Relaxed point defects in GaAl7O12 (R-3)

Each is one defect in a periodic cell, named by the atoms that it adds and removes. Nearby atoms may have rearranged, and its site needn't be the most stable one. Unless it was free, the lattice is the bulk crystal's, which may come from another functional.

Ga in place of one O atom (Al28Ga5O47, charge -3), loosely relaxed in r2SCAN:
80
Lattice="-4.7878 -8.2928 0 -9.5756 0 0 0 -5.5285 -8.7039" pbc="T T T"
Al -11.855 -12.42 -8.542
Al -9.602 -8.319 -8.519
Al -4.815 -8.29 -8.514
O -13.434 -12.217 -7.886
O -6.331 -10.749 -7.856
O -1.837 -5.876 -7.764
O -10.988 -11.039 -7.683
O -8.827 -9.755 -7.669
O -8.596 -6.975 -7.703
O -8.795 -12.364 -7.589
Al -6.925 -12.424 -7.627
O -3.997 -9.703 -7.641
O -11.222 -8.243 -7.645
O -6.451 -8.128 -7.642
O -3.943 -6.972 -7.633
O -6.432 -5.629 -7.636
Ga -9.398 -5.449 -6.996
Al -11.876 -9.663 -6.815
Al -7.21 -9.602 -6.793
Al -4.798 -5.591 -6.779
Al -7.158 -6.929 -6.283
Al -2.366 -6.937 -6.304
Ga -9.605 -11.072 -6.228
Al -4.623 -10.636 -6.229
Ga -0.841 -4.113 -5.657
O -12.538 -10.87 -5.506
O -5.767 -9.446 -5.463
O -7.949 -8.384 -5.486
O -7.98 -10.833 -5.363
O -10.514 -9.62 -5.431
O -3.167 -8.416 -5.45
O -5.552 -6.821 -5.435
O -3.472 -5.651 -5.433
O -7.928 -5.647 -5.353
O -5.585 -4.317 -5.418
O -10.435 -6.999 -5.325
Al -9.555 -8.309 -4.589
Al -7.276 -4.16 -4.608
Al -4.798 -8.237 -4.546
Al -2.63 -4.239 -4.549
Al -9.661 -5.629 -4.163
Al -7.174 -9.659 -4.111
Al -11.977 -9.65 -4.146
Al -4.91 -5.588 -4.121
O -13.662 -9.612 -3.349
O -8.862 -9.534 -3.324
O -6.3 -8.261 -3.266
O -8.885 -7.051 -3.265
O -4.069 -7.03 -3.287
O -8.636 -4.153 -3.275
O -3.924 -4.228 -3.305
O -6.522 -2.876 -3.316
O -11.087 -8.344 -3.206
O -11.286 -5.473 -3.163
O -6.448 -5.438 -3.191
O -1.74 -2.829 -3.168
Al -9.59 -2.803 -2.482
Ga -4.818 -2.771 -2.496
Al -12.006 -6.929 -2.428
Al -7.25 -6.918 -2.254
Al -9.609 -8.293 -1.966
Al -7.209 -4.178 -1.952
Ga -4.836 -8.294 -1.85
Al -2.354 -4.169 -1.933
O -7.994 -8.291 -1.23
O -7.995 -5.603 -1.198
O -3.134 -5.614 -1.167
O -12.636 -8.209 -1.128
O -10.476 -6.919 -1.074
O -10.288 -4.06 -1.105
O -5.526 -4.012 -1.119
O -8.106 -2.757 -1.133
O -3.323 -2.812 -1.085
O -0.761 -1.578 -1.097
O -5.538 -1.478 -1.085
O -5.757 -6.896 -1.02
Al -4.791 -5.528 -0.269
Al -7.175 -1.404 -0.265
Al -2.489 -1.376 -0.332
Al -9.477 -5.55 -0.249

Ga in place of one O atom (Al28Ga5O47, charge +2, atomic moments summing to 0.8 μB), loosely relaxed in r2SCAN:
80
Lattice="-4.7878 -8.2928 0 -9.5756 0 0 0 -5.5285 -8.7039" pbc="T T T"
Al -7.262 -12.423 -8.649
Al -11.881 -12.432 -8.508
Al -9.565 -8.311 -8.489
Al -4.782 -8.272 -8.466
O -13.52 -12.201 -7.732
O -11.03 -11.017 -7.664
O -8.802 -9.777 -7.654
O -4.004 -9.738 -7.652
O -8.571 -6.993 -7.664
O -8.819 -12.359 -7.647
O -6.308 -11.093 -7.599
O -6.415 -8.183 -7.611
O -11.203 -8.125 -7.594
O -3.842 -6.905 -7.606
O -6.449 -5.64 -7.599
O -1.721 -5.548 -7.619
Ga -9.328 -5.52 -6.906
Al -11.895 -9.626 -6.793
Al -7.196 -9.624 -6.775
Al -4.791 -5.542 -6.775
Al -4.579 -10.871 -6.375
Al -7.124 -6.943 -6.278
Ga -9.602 -11.067 -6.231
Al -2.42 -6.955 -6.245
Ga -1.515 -4.193 -6.193
O -12.636 -10.944 -5.474
O -5.701 -9.709 -5.473
O -7.911 -8.412 -5.459
O -7.932 -10.928 -5.357
O -10.53 -9.607 -5.43
O -3.143 -8.433 -5.446
O -10.345 -6.763 -5.396
O -5.518 -6.838 -5.432
O -8.081 -5.569 -5.404
O -3.372 -5.565 -5.42
O -5.557 -4.328 -5.416
Al -9.569 -8.285 -4.594
Al -4.786 -8.317 -4.58
Al -7.213 -4.153 -4.59
Al -2.611 -4.158 -4.285
Al -11.981 -9.66 -4.112
Al -7.183 -9.671 -4.107
Al -9.585 -5.614 -4.062
Al -4.873 -5.6 -4.109
O -8.736 -4.155 -3.353
O -13.654 -9.607 -3.313
O -8.835 -9.52 -3.282
O -11.048 -8.297 -3.253
O -6.276 -8.292 -3.317
O -8.851 -7.053 -3.268
O -4.042 -7.032 -3.292
O -6.497 -5.417 -3.26
O -6.535 -2.892 -3.284
O -11.238 -5.403 -3.24
O -3.96 -4.25 -3.181
O -1.73 -2.881 -3.203
Al -7.195 -6.928 -2.494
Al -11.973 -6.913 -2.435
Al -9.588 -2.781 -2.443
Ga -4.833 -2.742 -2.45
Al -9.587 -8.288 -1.936
Ga -4.779 -8.306 -1.886
Al -7.193 -4.155 -1.931
Al -2.366 -4.139 -1.796
O -12.634 -8.183 -1.073
O -7.906 -8.197 -1.13
O -10.477 -6.898 -1.094
O -5.756 -6.854 -1.102
O -7.955 -5.641 -1.136
O -3.1 -5.648 -1.125
O -10.289 -4.029 -1.071
O -8.115 -2.768 -1.131
O -5.509 -1.467 -1.052
O -0.764 -1.532 -1.052
O -5.575 -4.051 -1.024
O -3.311 -2.779 -1.033
Al -4.743 -5.522 -0.326
Al -7.161 -1.408 -0.26
Al -9.569 -5.514 -0.234
Al -2.421 -1.389 -0.236

Ga in place of one O atom (Al28Ga5O47, charge +4, atomic moments summing to 0.6 μB), loosely relaxed in r2SCAN:
80
Lattice="-4.7878 -8.2928 0 -9.5756 0 0 0 -5.5285 -8.7039" pbc="T T T"
Al -9.491 -11.163 -8.472
Al -7.143 -12.465 -8.421
Al -11.959 -12.417 -8.441
Al -4.795 -8.284 -8.439
Al -9.528 -8.223 -8.358
O -13.605 -12.229 -7.67
O -1.7 -5.688 -7.668
O -11.056 -11.041 -7.593
O -6.27 -11.044 -7.603
O -4.063 -9.765 -7.612
O -8.84 -9.738 -7.583
O -11.214 -8.225 -7.647
O -6.452 -8.161 -7.614
O -8.572 -6.909 -7.645
O -3.851 -6.924 -7.612
O -6.423 -5.608 -7.613
O -8.748 -12.397 -7.503
Ga -9.564 -5.483 -6.97
Al -11.999 -9.657 -6.768
Al -7.151 -9.64 -6.754
Al -4.778 -5.577 -6.745
Al -4.793 -11.001 -6.285
Al -7.155 -6.902 -6.277
Al -2.418 -6.922 -6.286
Ga -9.587 -11.041 -5.979
O -10.326 -6.832 -5.472
O -8.075 -5.5 -5.462
O -0.76 -4.222 -5.476
O -12.72 -10.943 -5.431
O -7.844 -10.898 -5.372
O -5.72 -9.653 -5.418
O -10.562 -9.605 -5.37
O -7.93 -8.366 -5.425
O -3.134 -8.395 -5.442
O -5.526 -6.792 -5.429
O -3.308 -5.542 -5.418
O -5.554 -4.321 -5.381
Al -2.4 -4.145 -4.651
Al -9.588 -8.266 -4.591
Al -4.791 -8.269 -4.606
Al -7.194 -4.131 -4.604
Al -9.577 -5.534 -4.465
Al -11.994 -9.62 -4.121
Al -7.165 -9.639 -4.103
Al -4.835 -5.548 -4.107
O -13.626 -9.512 -3.302
O -8.829 -9.454 -3.276
O -6.277 -8.276 -3.268
O -4.081 -6.991 -3.282
O -11.197 -5.457 -3.265
O -3.871 -4.16 -3.324
O -6.574 -2.869 -3.268
O -11.031 -8.258 -3.217
O -8.885 -6.85 -3.219
O -6.504 -5.379 -3.215
O -8.797 -4.163 -3.247
O -1.669 -2.917 -3.195
Ga -4.848 -2.709 -2.48
Al -9.56 -2.609 -2.5
Al -12.071 -6.957 -2.448
Al -7.152 -6.923 -2.427
Ga -9.687 -5.4 -2.073
Al -2.615 -4.101 -2.011
Al -9.572 -8.331 -1.898
Ga -4.819 -8.271 -1.851
Al -7.133 -4.105 -1.886
O -12.642 -8.15 -1.062
O -7.912 -8.15 -1.103
O -5.777 -6.831 -1.051
O -3.098 -5.62 -1.13
O -5.538 -4.021 -1.051
O -8.2 -2.8 -1.104
O -3.328 -2.765 -1.066
O -0.761 -1.628 -1.066
O -5.532 -1.467 -1.055
O -10.406 -6.86 -1.014
O -8.019 -5.571 -1.04
Al -4.784 -5.474 -0.22
Al -7.153 -1.373 -0.221
Al -2.43 -1.403 -0.239

Ga in place of one O atom (Al28Ga5O47, charge -2, atomic moments summing to 0.6 μB), loosely relaxed in r2SCAN:
80
Lattice="-4.7878 -8.2928 0 -9.5756 0 0 0 -5.5285 -8.7039" pbc="T T T"
Al -11.865 -12.422 -8.517
Al -9.564 -8.308 -8.499
Al -4.795 -8.278 -8.482
Al -7.186 -12.425 -8.444
O -13.458 -12.224 -7.887
O -6.316 -10.943 -7.779
O -11.012 -11.01 -7.67
O -8.809 -9.767 -7.666
O -8.582 -6.976 -7.677
O -1.828 -5.717 -7.748
O -8.85 -12.361 -7.625
O -3.983 -9.695 -7.632
O -11.195 -8.169 -7.621
O -6.439 -8.167 -7.629
O -3.903 -6.946 -7.618
O -6.438 -5.637 -7.616
Ga -9.463 -5.442 -7.031
Al -7.18 -9.673 -6.793
Al -11.859 -9.612 -6.783
Al -4.796 -5.577 -6.769
Al -7.174 -6.939 -6.258
Al -2.337 -6.856 -6.261
Ga -9.588 -11.083 -6.222
Al -4.584 -10.645 -6.237
Ga -0.765 -4.11 -5.583
O -12.519 -10.857 -5.482
O -5.742 -9.459 -5.473
O -7.936 -8.416 -5.464
O -7.938 -10.884 -5.374
O -10.487 -9.625 -5.417
O -3.134 -8.396 -5.445
O -5.537 -6.814 -5.431
O -3.449 -5.6 -5.427
O -5.582 -4.316 -5.406
O -10.418 -7.001 -5.268
O -7.938 -5.669 -5.283
Al -9.538 -8.336 -4.568
Al -4.774 -8.238 -4.567
Al -7.271 -4.16 -4.597
Al -2.596 -4.236 -4.495
Al -11.957 -9.652 -4.121
Al -7.152 -9.68 -4.123
Al -9.64 -5.684 -4.122
Al -4.885 -5.577 -4.117
O -13.651 -9.612 -3.333
O -8.819 -9.531 -3.276
O -6.288 -8.274 -3.278
O -4.056 -7.032 -3.285
O -3.913 -4.226 -3.271
O -6.509 -2.883 -3.284
O -11.06 -8.355 -3.177
O -8.86 -7.071 -3.223
O -6.434 -5.431 -3.177
O -8.625 -4.187 -3.22
O -11.267 -5.475 -3.136
O -1.728 -2.833 -3.144
Al -9.58 -2.808 -2.467
Ga -4.803 -2.77 -2.467
Al -11.994 -6.934 -2.41
Al -7.214 -6.924 -2.401
Al -9.59 -8.292 -1.925
Ga -4.804 -8.314 -1.873
Al -7.189 -4.174 -1.925
Al -2.355 -4.164 -1.904
O -3.13 -5.618 -1.153
O -12.629 -8.213 -1.112
O -7.941 -8.204 -1.133
O -10.476 -6.914 -1.06
O -5.762 -6.888 -1.07
O -7.948 -5.669 -1.105
O -10.282 -4.046 -1.083
O -5.532 -4.029 -1.068
O -8.095 -2.763 -1.114
O -3.306 -2.796 -1.053
O -0.747 -1.56 -1.07
O -5.51 -1.474 -1.053
Al -2.441 -1.394 -0.252
Al -9.546 -5.52 -0.227
Al -4.771 -5.528 -0.247
Al -7.158 -1.405 -0.238

Ga in place of one Al atom (Al27Ga5O48, charge -2), loosely relaxed in r2SCAN:
80
Lattice="-4.7878 -8.2928 0 -9.5756 0 0 0 -5.5285 -8.7039" pbc="T T T"
Al -11.903 -12.446 -8.488
Al -7.208 -12.375 -8.487
Al -9.618 -8.347 -8.487
Al -4.789 -8.291 -8.48
O -13.592 -12.247 -7.662
O -8.604 -6.983 -7.661
O -1.749 -5.644 -7.661
O -8.849 -12.348 -7.642
O -11.061 -11.039 -7.641
O -6.274 -11.028 -7.558
O -8.819 -9.779 -7.642
O -4.073 -9.768 -7.618
O -11.252 -8.208 -7.559
O -6.427 -8.172 -7.617
O -3.867 -6.932 -7.617
O -6.418 -5.636 -7.56
Ga -9.577 -5.528 -6.9
Al -11.999 -9.681 -6.763
Al -7.176 -9.645 -6.762
Al -4.769 -5.546 -6.763
Al -4.806 -11.024 -6.28
Al -7.146 -6.911 -6.281
Al -2.415 -6.941 -6.281
Ga -9.576 -11.055 -6.236
O -12.692 -10.965 -5.495
O -7.94 -8.403 -5.494
O -10.336 -6.836 -5.459
O -8.066 -5.531 -5.461
O -3.312 -5.505 -5.496
O -0.753 -4.219 -5.46
O -7.87 -10.934 -5.415
O -5.718 -9.651 -5.437
O -10.537 -9.64 -5.416
O -3.147 -8.418 -5.438
O -5.502 -6.808 -5.437
O -5.536 -4.303 -5.416
Al -9.567 -8.282 -4.596
Al -2.393 -4.16 -4.597
Al -7.197 -4.14 -4.597
Al -4.789 -8.291 -4.44
Al -11.991 -9.653 -4.122
Al -7.156 -9.666 -4.121
Al -4.795 -5.554 -4.123
Ga -9.577 -5.527 -4.082
O -13.621 -9.653 -3.371
O -6.34 -8.256 -3.37
O -3.981 -6.966 -3.374
O -8.813 -9.526 -3.301
O -11.011 -8.289 -3.284
O -8.809 -7.06 -3.272
O -11.288 -5.423 -3.272
O -6.468 -5.387 -3.285
O -3.847 -4.189 -3.302
O -8.632 -4.096 -3.272
O -6.496 -2.865 -3.302
O -1.677 -2.904 -3.285
Ga -4.79 -2.764 -2.479
Al -12.004 -6.94 -2.434
Al -7.14 -6.921 -2.433
Al -9.588 -2.721 -2.434
Al -9.571 -8.262 -1.927
Al -7.212 -4.158 -1.927
Al -2.37 -4.166 -1.926
Ga -4.789 -8.294 -1.397
O -12.293 -8.173 -1.068
O -7.907 -8.186 -1.103
O -10.417 -6.854 -1.11
O -5.927 -6.56 -1.067
O -8.009 -5.592 -1.11
O -3.138 -5.646 -1.104
O -10.306 -4.139 -1.11
O -5.572 -3.996 -1.054
O -8.111 -2.753 -1.104
O -3.331 -2.826 -1.054
O -0.931 -1.855 -1.067
O -5.465 -1.471 -1.054
Al -9.577 -5.529 -0.24
Al -4.787 -5.476 -0.244
Al -7.14 -1.408 -0.244
Al -2.439 -1.406 -0.244

Al in place of one O atom (Al29Ga4O47, charge +1), loosely relaxed in r2SCAN:
80
Lattice="-4.7878 -8.2928 0 -9.5756 0 0 0 -5.5285 -8.7039" pbc="T T T"
Al -7.287 -12.439 -8.693
Al -11.836 -12.42 -8.527
Al -9.573 -8.281 -8.45
Al -4.812 -8.305 -8.46
O -13.402 -12.102 -7.772
O -8.841 -12.343 -7.668
O -11.013 -11.002 -7.662
O -1.955 -5.603 -7.706
O -8.789 -9.767 -7.647
O -4.069 -9.755 -7.616
O -11.234 -8.165 -7.59
O -6.43 -8.216 -7.599
O -8.549 -6.978 -7.646
O -3.905 -6.963 -7.612
O -6.437 -5.644 -7.611
O -6.32 -11.227 -7.485
Ga -9.212 -5.395 -6.903
Al -11.958 -9.678 -6.785
Al -4.782 -5.553 -6.801
Al -7.191 -9.669 -6.736
Al -4.672 -10.987 -6.332
Al -7.119 -6.96 -6.269
Al -2.43 -7.028 -6.272
Al -1.629 -4.503 -6.341
Ga -9.596 -11.054 -6.22
O -12.672 -10.974 -5.459
O -3.298 -5.529 -5.522
O -7.931 -10.899 -5.354
O -5.711 -9.704 -5.444
O -10.555 -9.621 -5.417
O -3.166 -8.462 -5.437
O -7.92 -8.406 -5.443
O -5.487 -6.823 -5.438
O -8.007 -5.602 -5.356
O -5.536 -4.325 -5.424
O -10.441 -6.826 -5.324
Al -9.595 -8.271 -4.59
Al -4.791 -8.312 -4.58
Al -7.193 -4.168 -4.576
Al -2.428 -4.043 -4.29
Al -11.99 -9.666 -4.105
Al -7.187 -9.633 -4.102
Al -9.633 -5.563 -4.144
Al -4.804 -5.554 -4.131
O -13.652 -9.592 -3.291
O -8.842 -9.504 -3.284
O -6.27 -8.259 -3.316
O -8.875 -7.017 -3.287
O -4.022 -7.01 -3.315
O -8.71 -4.151 -3.326
O -6.52 -2.89 -3.282
O -11.065 -8.311 -3.224
O -11.221 -5.373 -3.182
O -6.444 -5.402 -3.248
O -3.884 -4.201 -3.244
O -1.709 -2.8 -3.138
Al -7.215 -6.9 -2.532
Ga -4.808 -2.747 -2.458
Al -11.968 -6.89 -2.447
Al -9.565 -2.769 -2.414
Al -9.606 -8.282 -1.955
Ga -4.783 -8.291 -1.871
Al -7.187 -4.148 -1.936
Al -2.351 -4.131 -1.806
O -7.931 -8.189 -1.188
O -3.093 -5.628 -1.16
O -12.629 -8.168 -1.074
O -10.464 -6.887 -1.093
O -5.75 -6.846 -1.084
O -7.948 -5.627 -1.134
O -10.279 -4.006 -1.054
O -8.105 -2.76 -1.125
O -5.519 -1.479 -1.058
O -5.572 -4.071 -1.019
O -3.324 -2.793 -1.031
O -0.763 -1.513 -1.018
Al -4.702 -5.524 -0.312
Al -9.562 -5.488 -0.226
Al -7.165 -1.403 -0.249
Al -2.458 -1.382 -0.242

Al in place of one O atom (Al29Ga4O47, charge +3), loosely relaxed in r2SCAN:
80
Lattice="-4.7878 -8.2928 0 -9.5756 0 0 0 -5.5285 -8.7039" pbc="T T T"
Al -9.576 -11.052 -8.537
Al -11.972 -12.417 -8.447
Al -7.191 -12.432 -8.439
Al -9.56 -8.263 -8.416
Al -4.795 -8.279 -8.436
O -13.621 -12.238 -7.667
O -8.592 -6.929 -7.66
O -1.732 -5.658 -7.667
O -8.813 -12.346 -7.554
O -11.091 -11.051 -7.562
O -6.287 -11.036 -7.612
O -4.07 -9.767 -7.605
O -8.842 -9.728 -7.559
O -11.232 -8.205 -7.626
O -6.452 -8.16 -7.607
O -3.865 -6.907 -7.604
O -6.434 -5.604 -7.615
Ga -9.582 -5.503 -6.995
Al -12.009 -9.652 -6.75
Al -7.16 -9.639 -6.748
Al -4.789 -5.547 -6.747
Al -4.801 -11.012 -6.283
Al -7.156 -6.904 -6.282
Al -2.426 -6.918 -6.283
Ga -9.581 -11.044 -6.025
O -10.325 -6.832 -5.48
O -8.073 -5.504 -5.47
O -0.766 -4.221 -5.474
O -12.731 -10.951 -5.417
O -7.85 -10.905 -5.371
O -10.568 -9.618 -5.371
O -5.724 -9.65 -5.429
O -7.931 -8.361 -5.416
O -3.141 -8.396 -5.431
O -5.521 -6.789 -5.429
O -3.304 -5.524 -5.421
O -5.543 -4.316 -5.368
Al -9.596 -8.276 -4.593
Al -4.796 -8.275 -4.599
Al -7.191 -4.139 -4.592
Al -2.393 -4.135 -4.593
Al -9.579 -5.529 -4.477
Al -12 -9.639 -4.103
Al -7.164 -9.644 -4.105
Al -4.804 -5.542 -4.098
O -13.638 -9.548 -3.286
O -8.828 -9.459 -3.271
O -6.277 -8.271 -3.279
O -4.059 -7.002 -3.285
O -11.117 -5.467 -3.257
O -3.811 -4.192 -3.276
O -6.545 -2.88 -3.265
O -11.033 -8.267 -3.221
O -8.886 -6.843 -3.22
O -6.482 -5.386 -3.217
O -8.786 -4.216 -3.229
O -1.668 -2.885 -3.227
Ga -4.792 -2.753 -2.47
Al -9.584 -2.67 -2.454
Al -12.041 -6.935 -2.438
Al -7.148 -6.922 -2.433
Al -9.636 -5.447 -2.128
Al -9.586 -8.339 -1.896
Ga -4.805 -8.278 -1.863
Al -7.132 -4.102 -1.891
Al -2.443 -4.094 -1.893
O -12.636 -8.152 -1.062
O -7.924 -8.144 -1.11
O -10.408 -6.823 -1.087
O -5.784 -6.835 -1.058
O -8.051 -5.573 -1.093
O -3.108 -5.639 -1.114
O -8.159 -2.776 -1.107
O -0.769 -1.59 -1.06
O -5.538 -4.024 -1.043
O -3.317 -2.756 -1.048
O -5.529 -1.473 -1.048
Al -4.786 -5.482 -0.229
Al -7.163 -1.384 -0.228
Al -2.435 -1.381 -0.229

Al in place of one O atom (Al29Ga4O47, charge +5), loosely relaxed in r2SCAN:
80
Lattice="-4.7878 -8.2928 0 -9.5756 0 0 0 -5.5285 -8.7039" pbc="T T T"
Al -9.288 -8.276 -8.591
Al -11.946 -12.537 -8.416
Al -7.189 -12.401 -8.449
Al -4.81 -8.236 -8.426
O -13.602 -12.223 -7.656
O -8.865 -12.313 -7.627
O -6.209 -11.025 -7.595
O -11.207 -10.911 -7.587
O -8.85 -9.747 -7.65
O -3.834 -9.656 -7.6
O -6.423 -8.162 -7.614
O -3.738 -6.963 -7.604
O -8.57 -6.942 -7.65
O -1.709 -5.706 -7.636
O -6.415 -5.649 -7.589
Al -7.153 -9.625 -6.765
Ga -9.551 -5.543 -6.84
Al -4.795 -5.515 -6.753
Al -12.101 -9.839 -6.292
Al -4.872 -11.113 -6.213
Ga -9.535 -11.041 -6.167
Al -7.155 -6.91 -6.24
Al -2.476 -6.793 -6.135
O -7.818 -10.892 -5.454
O -5.67 -9.637 -5.461
O -7.91 -8.399 -5.451
O -10.364 -6.876 -5.484
O -3.379 -5.447 -5.459
O -10.56 -9.637 -5.37
O -3.095 -8.375 -5.389
O -5.49 -6.783 -5.437
O -8.108 -5.554 -5.408
O -5.588 -4.268 -5.429
O -0.756 -4.294 -5.441
O -12.841 -11.024 -5.304
Al -2.397 -4.123 -4.734
Al -9.544 -8.258 -4.579
Al -4.797 -8.254 -4.564
Al -7.217 -4.188 -4.545
Al -7.15 -9.617 -4.133
Al -9.568 -5.527 -4.125
Al -4.813 -5.52 -4.105
Al -11.953 -9.607 -3.868
O -8.79 -9.509 -3.263
O -6.259 -8.261 -3.273
O -8.863 -6.996 -3.267
O -4.012 -6.959 -3.267
O -11.237 -5.413 -3.314
O -3.831 -4.107 -3.348
O -6.524 -2.878 -3.251
O -1.598 -2.832 -3.309
O -13.632 -9.519 -3.246
O -11.008 -8.262 -3.183
O -6.436 -5.389 -3.231
O -8.685 -4.181 -3.203
Al -7.197 -6.884 -2.453
Al -9.52 -2.724 -2.523
Ga -4.826 -2.728 -2.499
Al -11.951 -6.882 -2.424
Al -2.362 -4.093 -2.301
Ga -4.782 -8.275 -1.861
Al -9.578 -8.222 -1.927
Al -7.149 -4.161 -1.923
O -8.05 -2.731 -1.16
O -7.942 -8.097 -1.112
O -5.771 -6.891 -1.054
O -7.881 -5.607 -1.064
O -3.143 -5.502 -1.112
O -12.629 -8.138 -1.049
O -10.527 -6.837 -1.033
O -5.473 -4.005 -1.025
O -0.747 -1.592 -0.973
O -5.425 -1.456 -1.036
O -10.438 -4.065 -0.931
O -3.086 -2.847 -0.944
Al -4.882 -5.565 -0.267
Al -2.439 -1.203 -0.34
Al -9.472 -5.564 -0.236
Al -7.09 -1.357 -0.23
Al -12.026 -4.29 -0.032

Al in place of one O atom (Al29Ga4O47, charge -1), loosely relaxed in r2SCAN:
80
Lattice="-4.7878 -8.2928 0 -9.5756 0 0 0 -5.5285 -8.7039" pbc="T T T"
Al -7.328 -12.454 -8.613
Al -11.811 -12.443 -8.538
Al -9.571 -8.287 -8.478
Al -4.773 -8.331 -8.442
O -13.393 -12.294 -7.921
O -8.916 -12.348 -7.661
O -6.44 -11.154 -7.684
O -11.024 -10.991 -7.674
O -8.808 -9.761 -7.67
O -8.508 -7.026 -7.678
O -4.024 -9.77 -7.556
O -6.412 -8.231 -7.617
O -11.206 -8.129 -7.591
O -3.908 -6.972 -7.592
O -6.408 -5.669 -7.62
O -1.973 -5.563 -7.629
Ga -9.151 -5.462 -6.888
Al -7.191 -9.691 -6.771
Al -11.882 -9.62 -6.776
Al -4.779 -5.566 -6.76
Al -7.102 -6.998 -6.269
Al -1.209 -4.131 -6.296
Ga -9.581 -11.072 -6.224
Al -2.373 -6.873 -6.23
Al -4.558 -10.689 -5.977
O -7.931 -8.416 -5.457
O -12.479 -10.893 -5.418
O -7.9 -10.896 -5.386
O -10.479 -9.618 -5.409
O -5.748 -9.465 -5.407
O -3.141 -8.424 -5.423
O -5.529 -6.815 -5.408
O -7.928 -5.64 -5.353
O -3.454 -5.603 -5.395
O -5.559 -4.31 -5.404
O -10.445 -6.973 -5.263
Al -9.542 -8.302 -4.566
Al -7.205 -4.173 -4.566
Al -4.769 -8.225 -4.523
Al -2.479 -4.221 -4.421
Al -9.707 -5.577 -4.275
Al -11.935 -9.654 -4.088
Al -7.155 -9.659 -4.107
Al -4.837 -5.553 -4.11
O -8.715 -4.166 -3.377
O -13.645 -9.611 -3.318
O -8.813 -9.524 -3.273
O -6.283 -8.263 -3.262
O -8.869 -7.024 -3.283
O -4.046 -7.016 -3.265
O -3.883 -4.201 -3.251
O -11.046 -8.344 -3.18
O -11.244 -5.427 -3.174
O -6.446 -5.402 -3.214
O -6.5 -2.898 -3.237
O -1.703 -2.848 -3.182
Al -7.228 -6.904 -2.485
Al -9.571 -2.802 -2.46
Al -11.973 -6.912 -2.421
Ga -4.784 -2.762 -2.43
Al -9.595 -8.285 -1.951
Al -7.163 -4.169 -1.913
Al -2.366 -4.146 -1.872
Ga -4.794 -8.286 -1.825
O -7.982 -5.643 -1.154
O -3.108 -5.619 -1.155
O -12.594 -8.233 -1.132
O -7.953 -8.197 -1.146
O -10.464 -6.893 -1.094
O -5.788 -6.864 -1.08
O -10.288 -4.013 -1.085
O -8.104 -2.782 -1.14
O -5.489 -1.493 -1.051
O -5.537 -4.083 -1.001
O -3.295 -2.793 -1.016
O -0.762 -1.521 -1.019
Al -7.136 -1.428 -0.258
Al -4.737 -5.57 -0.186
Al -9.576 -5.482 -0.233
Al -2.445 -1.363 -0.185

Al in place of one O atom (Al29Ga4O47, charge -3), loosely relaxed in r2SCAN:
80
Lattice="-4.7878 -8.2928 0 -9.5756 0 0 0 -5.5285 -8.7039" pbc="T T T"
Al -7.328 -12.432 -8.57
Al -11.771 -12.45 -8.545
Al -9.595 -8.342 -8.517
Al -4.814 -8.337 -8.455
O -13.279 -12.078 -7.843
O -10.991 -10.977 -7.67
O -8.796 -9.774 -7.666
O -8.492 -7.129 -7.669
O -2.147 -5.664 -7.68
Ga -9.445 -5.493 -7.716
O -8.926 -12.355 -7.637
O -6.41 -11.155 -7.599
O -4.028 -9.713 -7.553
O -11.221 -8.154 -7.587
O -6.422 -8.247 -7.631
O -3.985 -7.02 -7.59
O -6.431 -5.672 -7.578
Al -7.182 -9.669 -6.755
Al -11.87 -9.624 -6.78
Al -4.804 -5.604 -6.748
Ga -9.575 -11.078 -6.223
Al -7.247 -6.885 -6.239
Al -2.381 -6.876 -6.245
Al -0.962 -4.192 -6.244
Al -4.521 -10.633 -5.999
O -12.448 -10.859 -5.432
O -7.895 -10.904 -5.383
O -10.463 -9.601 -5.42
O -5.756 -9.471 -5.395
O -7.945 -8.407 -5.449
O -3.15 -8.407 -5.407
O -5.6 -6.814 -5.382
O -3.48 -5.611 -5.409
O -5.58 -4.305 -5.404
O -10.427 -6.918 -5.3
O -8.061 -5.572 -5.313
Al -9.558 -8.275 -4.578
Al -7.245 -4.164 -4.59
Al -2.48 -4.251 -4.502
Al -4.81 -8.229 -4.415
Al -9.637 -5.592 -4.254
Al -7.169 -9.656 -4.101
Al -11.95 -9.637 -4.091
Al -4.863 -5.566 -4.108
O -13.636 -9.632 -3.344
O -8.822 -9.53 -3.276
O -8.861 -7.025 -3.277
O -4.058 -6.996 -3.265
O -3.888 -4.204 -3.296
O -8.709 -4.144 -3.327
O -1.715 -2.899 -3.256
O -11.02 -8.323 -3.228
O -6.316 -8.277 -3.245
O -11.241 -5.45 -3.22
O -6.475 -5.376 -3.232
O -6.503 -2.879 -3.249
Al -7.21 -6.901 -2.462
Al -9.602 -2.765 -2.474
Ga -4.79 -2.776 -2.45
Al -12.002 -6.923 -2.442
Al -9.605 -8.273 -1.951
Al -7.204 -4.167 -1.933
Al -2.35 -4.161 -1.925
Ga -4.826 -8.294 -1.391
O -7.965 -8.189 -1.162
O -3.116 -5.613 -1.213
O -8.121 -2.77 -1.151
O -12.331 -8.21 -1.137
O -10.403 -6.859 -1.088
O -5.91 -6.65 -1.108
O -8.018 -5.609 -1.13
O -10.295 -4.097 -1.102
O -0.933 -1.777 -1.126
O -5.472 -1.501 -1.059
O -5.562 -4.056 -1.014
O -3.333 -2.84 -1.048
Al -9.567 -5.491 -0.223
Al -4.724 -5.526 -0.213
Al -7.115 -1.45 -0.246
Al -2.511 -1.415 -0.228
